Relaxed point defects in SnGeSe2 (Pmc21)

Each is one defect in a periodic cell, named by the atoms that it adds and removes. Nearby atoms may have rearranged, and its site needn't be the most stable one. Unless it was free, the lattice is the bulk crystal's, which may come from another functional.

Se in place of one Ge atom (Ge11Se25Sn12, charge +2), loosely relaxed in r2SCAN+rVV10:
48
Lattice="-3.9509 9.1608 0 -11.8526 0 0 0 -4.5804 11.1865" pbc="T T T"
Sn -12.005 0.415 0.048
Sn -4.076 0.481 0.028
Ge -5.694 1.745 2.714
Ge -1.838 1.974 2.682
Se -11.906 3.905 2.704
Ge -9.702 6.348 2.747
Ge -5.815 6.41 2.743
Se -3.78 -1.038 2.761
Se -7.646 3.525 2.809
Se -3.866 3.55 2.81
Ge -13.634 6.213 2.846
Se -15.68 8.002 2.762
Se -11.697 7.953 2.78
Se -9.52 2.036 2.921
Se -5.831 1.419 5.232
Se -9.668 1.482 5.236
Se -1.798 1.573 5.231
Se -9.738 6.131 5.285
Se -5.796 6.086 5.275
Se -13.743 5.993 5.364
Sn -7.752 -0.588 5.529
Sn -11.799 -0.463 5.501
Sn -3.819 -0.422 5.547
Sn -11.769 4.133 5.522
Sn -3.905 4.074 5.634
Sn -7.788 4.238 5.757
Ge -6.045 -1.877 8.343
Ge -2.059 -1.883 8.332
Se -11.964 1.084 8.294
Se -8.081 1.054 8.329
Ge -6.015 2.718 8.321
Ge -10.01 -1.893 8.378
Se -4.085 0.998 8.365
Ge -13.949 2.735 8.381
Ge -9.981 2.827 8.394
Se -12.001 5.555 8.384
Se -8.036 5.595 8.396
Se -4.092 5.561 8.427
Se -10.052 -1.493 10.924
Se -6.127 -1.494 10.863
Se -2.14 -1.464 10.85
Se -13.973 3.024 10.933
Se -10.022 3.12 10.905
Se -6.097 3.1 10.857
Sn -11.998 0.483 11.045
Sn -8.073 0.495 11.096
Sn -8.048 -4.12 11.172
Sn -4.134 0.473 11.161

Se in place of one Ge atom (Ge11Se25Sn12, charge +3, atomic moments summing to 0.7 μB), relaxed in r2SCAN+rVV10:
48
Lattice="-3.9509 9.1608 0 -11.8526 0 0 0 -4.5804 11.1865" pbc="T T T"
Sn -11.971 0.346 0.032
Sn -4.057 0.371 0.026
Se -11.774 -1.092 2.728
Se -3.821 -0.997 2.74
Ge -5.704 1.792 2.742
Ge -1.853 2.035 2.701
Se -11.975 3.989 2.714
Se -7.658 3.567 2.773
Se -3.888 3.604 2.783
Ge -13.647 6.29 2.822
Ge -9.72 6.402 2.77
Ge -5.835 6.464 2.755
Se -11.694 8.022 2.75
Se -9.515 2.078 2.911
Se -9.699 1.577 5.232
Se -5.846 1.518 5.261
Se -1.822 1.656 5.268
Se -9.761 6.207 5.31
Se -5.817 6.177 5.294
Se -13.756 6.086 5.356
Sn -7.772 -0.493 5.505
Sn -11.82 -0.395 5.459
Sn -3.835 -0.337 5.545
Sn -11.785 4.214 5.534
Sn -3.91 4.158 5.612
Sn -7.805 4.303 5.726
Se -4.077 0.947 8.345
Se -11.971 1.007 8.283
Se -8.066 0.998 8.316
Ge -6.007 2.674 8.33
Ge -9.995 -1.923 8.386
Ge -6.027 -1.925 8.354
Ge -2.056 -1.936 8.357
Ge -13.935 2.672 8.392
Ge -9.973 2.746 8.399
Se -11.995 5.517 8.374
Se -8.035 5.529 8.394
Se -4.083 5.521 8.408
Se -6.085 -1.567 10.89
Se -2.109 -1.559 10.896
Se -10.009 2.999 10.922
Se -6.061 3.009 10.879
Se -10.023 -1.555 10.956
Sn -11.969 0.392 11.037
Se -13.939 2.932 10.96
Sn -8.03 0.416 11.079
Sn -4.092 0.391 11.14
Sn -8.017 -4.21 11.17

Se in place of one Ge atom (Ge11Se25Sn12, charge +1, atomic moments summing to 0.7 μB), loosely relaxed in r2SCAN+rVV10:
48
Lattice="-3.9509 9.1608 0 -11.8526 0 0 0 -4.5804 11.1865" pbc="T T T"
Sn -4.087 0.503 0.048
Sn -12.016 0.505 0.058
Ge -5.698 1.736 2.721
Ge -1.859 1.93 2.687
Ge -9.7 6.293 2.718
Ge -5.785 6.435 2.703
Se -11.713 -1.106 2.773
Se -3.809 -1.078 2.78
Se -7.605 3.507 2.816
Se -3.879 3.515 2.823
Se -11.961 3.796 2.765
Ge -13.623 6.156 2.792
Se -11.68 7.892 2.805
Se -9.375 1.915 2.866
Se -9.679 1.448 5.192
Se -5.843 1.382 5.233
Se -1.859 1.472 5.221
Se -9.779 6.031 5.247
Se -5.793 6.071 5.24
Se -13.745 5.983 5.332
Sn -11.796 -0.49 5.491
Sn -11.791 4.051 5.531
Sn -7.773 -0.605 5.563
Sn -3.858 -0.474 5.576
Sn -3.906 4.078 5.647
Sn -7.787 4.226 5.815
Ge -6.048 -1.846 8.315
Ge -2.051 -1.825 8.317
Se -11.957 1.096 8.34
Ge -6.012 2.739 8.324
Ge -13.933 2.774 8.34
Ge -9.986 -1.861 8.371
Se -4.075 1.042 8.387
Se -8.055 1.063 8.356
Ge -9.972 2.818 8.365
Se -11.981 5.586 8.406
Se -8.023 5.636 8.411
Se -4.09 5.61 8.429
Se -6.107 -1.441 10.841
Se -2.157 -1.412 10.841
Se -10.063 -1.437 10.91
Se -14.003 3.136 10.882
Se -6.098 3.147 10.859
Se -10.026 3.153 10.889
Sn -12.012 0.523 11.113
Sn -8.069 0.521 11.117
Sn -8.051 -4.097 11.182
Sn -4.127 0.521 11.18

Se in place of one Sn atom (Ge12Se25Sn11, charge +2), loosely relaxed in r2SCAN+rVV10:
48
Lattice="-3.9509 9.1608 0 -11.8526 0 0 0 -4.5804 11.1865" pbc="T T T"
Sn -7.999 0.618 0.03
Sn -4.047 5.032 0.045
Sn -4.08 0.616 0.067
Sn -7.996 5.111 0.052
Se -11.711 -0.994 2.745
Ge -9.761 1.842 2.73
Ge -5.828 1.798 2.743
Ge -13.734 6.393 2.748
Ge -9.758 6.373 2.746
Se -7.78 -1.096 2.809
Se -3.801 -1.075 2.789
Ge -1.832 1.804 2.756
Se -7.745 3.54 2.809
Se -3.84 3.475 2.79
Se -11.711 3.574 2.785
Ge -5.779 6.418 2.771
Se -5.846 1.377 5.261
Se -9.767 1.497 5.254
Se -1.885 1.461 5.298
Se -13.782 6 5.265
Se -9.782 6.044 5.271
Se -5.773 6.009 5.303
Sn -3.891 4.01 5.515
Sn -11.807 4.111 5.547
Sn -7.893 -0.505 5.561
Sn -3.884 -0.536 5.557
Sn -11.768 -0.422 5.558
Sn -7.828 4.117 5.595
Ge -5.955 2.649 8.195
Ge -13.927 2.657 8.168
Ge -9.944 -1.803 8.332
Ge -6.008 -1.818 8.306
Ge -2.076 -1.832 8.399
Se -4.043 0.938 8.427
Se -11.932 1.08 8.391
Ge -9.92 2.815 8.35
Se -8.007 5.642 8.45
Se -12 5.657 8.426
Se -7.989 1.082 8.47
Se -4.033 5.585 8.544
Se -6.009 3.178 10.848
Se -2.062 -1.457 10.917
Se -6.093 -1.422 10.871
Se -10.03 -1.282 10.885
Se -13.982 3.129 10.861
Se -10.016 3.242 10.892
Se -4.026 4.683 10.917
Sn -12.019 0.563 11.155

Se in place of one Sn atom (Ge12Se25Sn11, charge +1, atomic moments summing to 0.7 μB), loosely relaxed in r2SCAN+rVV10:
48
Lattice="-3.9509 9.1608 0 -11.8526 0 0 0 -4.5804 11.1865" pbc="T T T"
Sn -8.026 0.583 0.024
Sn -4.053 0.65 0.042
Sn -11.97 5.174 0.008
Sn -8.019 5.075 0.112
Sn -4.066 5.051 0.074
Ge -9.776 1.768 2.735
Ge -9.747 6.389 2.736
Ge -5.786 6.393 2.724
Se -11.718 -1.05 2.787
Se -7.768 -1.088 2.821
Se -3.794 -1.069 2.788
Ge -5.813 1.781 2.762
Ge -1.836 1.766 2.774
Se -11.71 3.511 2.807
Se -7.776 3.476 2.813
Se -3.822 3.467 2.819
Ge -13.739 6.375 2.775
Se -5.823 5.989 5.233
Se -9.794 1.419 5.257
Se -5.835 1.4 5.279
Se -1.874 1.438 5.306
Se -13.752 6.001 5.283
Se -9.783 6.024 5.253
Sn -11.793 -0.526 5.549
Sn -7.865 -0.516 5.583
Sn -3.878 -0.52 5.575
Sn -3.899 4.044 5.566
Sn -11.791 4.083 5.563
Sn -7.841 4.101 5.592
Ge -6.011 2.628 8.229
Se -0.102 -3.25 8.298
Ge -6.006 -1.8 8.339
Ge -9.869 -1.671 8.338
Ge -13.91 2.656 8.334
Ge -9.927 2.787 8.347
Se -4.019 -3.438 8.432
Ge -2.109 -1.632 8.398
Se -4.072 0.935 8.449
Se -11.924 1.058 8.426
Se -11.996 5.673 8.427
Se -8.016 1.041 8.491
Se -4.044 4.616 10.562
Se -6.048 3.196 10.803
Se -6.095 -1.444 10.9
Se -2.051 -1.382 10.917
Se -10.025 -1.317 10.877
Se -13.925 3.03 10.942
Se -9.978 3.264 10.874

Ge in place of one Se atom (Ge13Se23Sn12, charge -2), loosely relaxed in r2SCAN+rVV10:
48
Lattice="-3.9509 9.1608 0 -11.8526 0 0 0 -4.5804 11.1865" pbc="T T T"
Sn -4.056 5.145 0.047
Sn -11.964 0.512 0.094
Sn -8.004 5.154 0.057
Ge -13.719 6.311 2.639
Ge -9.764 1.722 2.746
Ge -1.881 1.72 2.709
Ge -5.81 1.764 2.709
Ge -9.789 6.309 2.677
Se -11.715 -1.121 2.782
Se -7.776 3.448 2.833
Se -3.838 3.433 2.846
Ge -5.805 6.334 2.76
Se -11.738 7.999 2.82
Se -7.798 8.002 2.81
Se -11.745 3.374 2.853
Se -5.86 1.336 5.222
Se -9.763 1.383 5.246
Se -1.949 1.362 5.218
Se -13.745 5.925 5.183
Se -9.847 5.903 5.21
Se -5.858 6.004 5.261
Sn -7.855 -0.574 5.62
Sn -3.926 -0.597 5.594
Sn -11.848 3.976 5.617
Sn -7.871 4.052 5.684
Sn -3.889 4.092 5.741
Sn -11.81 -0.438 5.787
Ge -13.867 2.661 8.232
Ge -9.986 2.669 8.244
Se -4.005 -3.414 8.344
Ge -5.962 -1.804 8.306
Ge -11.965 0.939 8.318
Ge -5.985 2.729 8.306
Se -11.895 -3.308 8.431
Ge -9.927 -1.662 8.406
Ge -1.808 -1.461 8.419
Se -7.953 1.049 8.442
Se -4.082 1.036 8.432
Se -11.944 5.704 8.412
Se -13.979 3.219 10.78
Se -9.991 3.234 10.797
Se -6.061 3.238 10.817
Se -6.048 -1.357 10.858
Se -9.981 -1.324 10.925
Se -2.076 -1.307 10.943
Sn -4.073 -3.962 11.046
Sn -11.939 0.678 11.05
Sn -8.019 -4.021 11.134

Ge in place of one Se atom (Ge13Se23Sn12, charge -1, atomic moments summing to 0.6 μB), loosely relaxed in r2SCAN+rVV10:
48
Lattice="-3.9509 9.1608 0 -11.8526 0 0 0 -4.5804 11.1865" pbc="T T T"
Sn -4.049 5.148 0.047
Sn -11.952 0.5 0.058
Sn -8.009 5.127 0.069
Ge -9.766 1.752 2.739
Ge -5.823 1.776 2.723
Ge -1.874 1.753 2.72
Ge -13.733 6.342 2.668
Ge -9.792 6.324 2.676
Se -11.73 -1.084 2.823
Se -7.784 -1.144 2.795
Se -3.852 -1.132 2.796
Se -7.78 3.467 2.842
Se -3.842 3.458 2.848
Ge -5.815 6.361 2.776
Se -11.742 3.409 2.86
Se -9.779 1.378 5.241
Se -5.876 1.36 5.232
Se -1.952 1.378 5.237
Se -9.839 5.931 5.211
Se -13.762 5.962 5.215
Se -5.847 6.056 5.288
Sn -7.864 -0.569 5.59
Sn -3.956 -0.573 5.571
Sn -11.85 4.019 5.619
Sn -11.835 -0.443 5.699
Sn -7.864 4.096 5.693
Sn -3.909 4.106 5.696
Ge -13.891 2.649 8.203
Ge -9.923 2.628 8.166
Se -3.976 -3.398 8.347
Ge -5.958 -1.772 8.314
Ge -11.954 0.954 8.337
Ge -5.979 2.722 8.323
Se -7.968 -3.438 8.406
Se -0.046 -3.369 8.435
Ge -9.919 -1.689 8.444
Se -7.935 1.016 8.436
Se -4.052 1.034 8.429
Ge -1.873 -1.572 8.458
Se -9.997 3.208 10.726
Se -13.951 3.218 10.766
Se -6.058 3.207 10.835
Se -6.03 -1.355 10.86
Se -9.976 -1.386 10.957
Se -2.087 -1.361 10.963
Sn -7.998 -4.04 11.14
Sn -4.08 -4.004 11.063
Sn -11.937 0.575 11.063

Sn in place of one Se atom (Ge12Se23Sn13, charge -2), loosely relaxed in r2SCAN+rVV10:
48
Lattice="-3.9509 9.1608 0 -11.8526 0 0 0 -4.5804 11.1865" pbc="T T T"
Sn -11.934 5.246 0.017
Sn -7.994 5.164 0.045
Sn -11.973 0.56 0.08
Sn -4.062 5.153 0.055
Ge -9.751 1.7 2.717
Ge -1.893 1.7 2.698
Ge -5.803 1.774 2.699
Ge -13.708 6.287 2.652
Ge -9.801 6.28 2.697
Se -15.681 8.027 2.746
Se -7.777 3.444 2.818
Se -3.835 3.442 2.847
Ge -5.833 6.325 2.757
Se -11.737 7.98 2.833
Se -7.821 7.985 2.821
Se -11.747 3.333 2.864
Se -9.777 1.344 5.211
Se -5.859 1.342 5.212
Se -1.949 1.337 5.201
Se -13.734 5.911 5.195
Se -9.86 5.875 5.224
Se -5.87 6.008 5.266
Sn -7.849 -0.574 5.631
Sn -3.93 -0.594 5.617
Sn -11.852 3.938 5.628
Sn -11.822 -0.528 5.662
Sn -7.882 4.023 5.67
Sn -3.897 4.085 5.745
Ge -13.966 2.785 8.241
Ge -5.953 -1.857 8.296
Sn -11.926 0.971 8.286
Ge -9.842 2.82 8.258
Ge -5.974 2.769 8.311
Se -11.903 -3.293 8.416
Ge -9.934 -1.654 8.397
Ge -1.872 -1.509 8.407
Se -7.914 1.095 8.432
Se -4.085 1.085 8.434
Se -11.936 5.671 8.422
Se -7.952 5.687 8.365
Se -6.041 -1.348 10.839
Se -9.978 3.243 10.809
Se -13.984 3.261 10.774
Se -6.051 3.253 10.829
Se -9.969 -1.325 10.922
Se -2.078 -1.29 10.936
Sn -8.013 -4.001 11.142
Sn -4.072 -3.965 11.091

Sn in place of one Se atom (Ge12Se23Sn13, charge -1, atomic moments summing to 0.6 μB), loosely relaxed in r2SCAN+rVV10:
48
Lattice="-3.9509 9.1608 0 -11.8526 0 0 0 -4.5804 11.1865" pbc="T T T"
Sn -11.964 0.56 0.037
Sn -7.997 5.158 0.044
Sn -4.074 5.164 0.049
Sn -11.951 5.091 0.102
Ge -9.736 1.728 2.715
Ge -1.882 1.711 2.724
Ge -5.805 1.781 2.702
Ge -13.719 6.304 2.701
Ge -9.8 6.284 2.71
Se -11.749 -1.125 2.757
Se -3.826 3.45 2.844
Se -7.771 3.463 2.815
Ge -5.855 6.321 2.775
Se -11.733 7.988 2.81
Se -7.832 7.99 2.813
Se -11.743 3.359 2.865
Se -9.783 1.349 5.21
Se -1.927 1.326 5.242
Se -5.86 1.362 5.215
Se -13.753 5.93 5.233
Se -9.853 5.903 5.23
Se -5.86 6.047 5.288
Sn -11.814 -0.578 5.552
Sn -7.841 -0.556 5.607
Sn -3.951 -0.579 5.609
Sn -11.843 3.986 5.644
Sn -7.878 4.063 5.689
Sn -3.915 4.077 5.708
Ge -13.995 2.804 8.219
Ge -9.803 2.796 8.175
Ge -5.938 -1.809 8.295
Ge -5.969 2.754 8.315
Se -11.906 -3.319 8.431
Ge -9.929 -1.661 8.414
Ge -1.88 -1.544 8.442
Sn -11.935 1.017 8.355
Se -7.907 1.072 8.418
Se -4.069 1.075 8.436
Se -11.923 5.713 8.412
Se -7.929 5.72 8.361
Se -10.011 3.204 10.726
Se -6.031 -1.338 10.833
Se -6.053 3.241 10.831
Se -13.963 3.266 10.751
Se -9.954 -1.367 10.934
Se -2.109 -1.339 10.953
Sn -7.999 -4.018 11.144
Sn -4.103 -4.015 11.084
